Tetragonal LaNiRuSn2 from first principles

This crystal was derived from LaNiRuGe2 (I-4m2; itself a constructed crystal) by replacing Ge by Sn.

Our DFT code relaxed the cell in r2SCAN, with our DFT code's soft PAW datasets, plane waves to 500 eV, Gaussian smearing of 0.1 eV. A copy was also relaxed with the hybrid HSE06 (our DFT code).

Computing times, on virtual CPUs of a shared AMD EPYC server
Method | k-points | One run
r2SCAN (our DFT code) | 9×9×9 | 87 s on 1 CPU
TM (VASP) | 9×9×9 | not given
r2SCAN+rVV10 (our DFT code) | 9×9×9 | 34 s on 1 CPU
HSE06 (our DFT code) | 7×7×7 | 81 s on 4 CPUs
HSE12s (our DFT code) | 7×7×7 | 85 s on 4 CPUs
One run is the wall time to compute the 5-atom cell from scratch, at fixed geometry with those k-points, plus any analysis of its bands, orbitals and charges, which differs between methods.

The properties listed below are for a state with no moment on Ni. The plasma energy is the unscreened one, from the bands' slopes on the Fermi surface, which was sampled on a fine grid of its own, and not on the k-mesh. It is not the plasmon's energy, which is shifted by transitions between bands. Among metals that have been measured, Drude fits to optical data mostly come within 10% of such values for simple and noble metals. They are up to about 40% lower for transition metals and their compounds, and lower still for strongly correlated ones. The mean over directions is a root mean square. The resistivity is only the part that phonons cause in a perfect, ordered crystal, by the Boltzmann equation with harmonic phonons and no thermal expansion. In tests, half of 74 compounds measured 1.1 to 2 times r2SCAN's value, or 1.2 to 2.1 times PBEsol's, in part from their defects. A quarter measured more, carbides often several times as much, and a few about a third less than was computed. The mean over directions is the inverse of the mean conductivity, and is near a polycrystal's value. HSE06 tends to make a metal's bands too wide and its moments too large, so a GGA is often nearer to measurement.

The crystal is tetragonal (I-4m2). Its primitive cell in JSON:
{"lattice_angstrom": [[-4.3769, 0.0, 0.0], [0.0, 4.3769, 0.0], [2.1885, -2.1885, -5.6362]], "species": ["Ni", "Sn", "Sn", "Ru", "La"], "fractional": [[0.25, 0.75, 0.5], [0.6308, 0.6308, 0.2616], [0.3692, 0.3692, 0.7384], [0.75, 0.25, 0.5], [0.0, 0.0, 0.0]]}

Method | Formation energy (eV/atom) | Volume per atom (Å³) | Resistivity from phonons at 300 K (mean over directions), in μΩ cm | Drude plasma energy (mean over directions), in eV
r2SCAN | −0.415 | 21.60 | 41.8 | 3.62
HSE06 | −0.485 | 21.33 | n/a | n/a

It has no band gap in r2SCAN. It has none in HSE06 or HSE12s either. Local-orbital PBEsol in the program CP2K disagrees on the formation energy, giving −0.250 eV/atom.

At 0 K, r2SCAN finds no imaginary vibration in a supercell of 320 atoms, though the machine-learned potential MACE-MPA-0 finds a vibration that is very soft or unstable.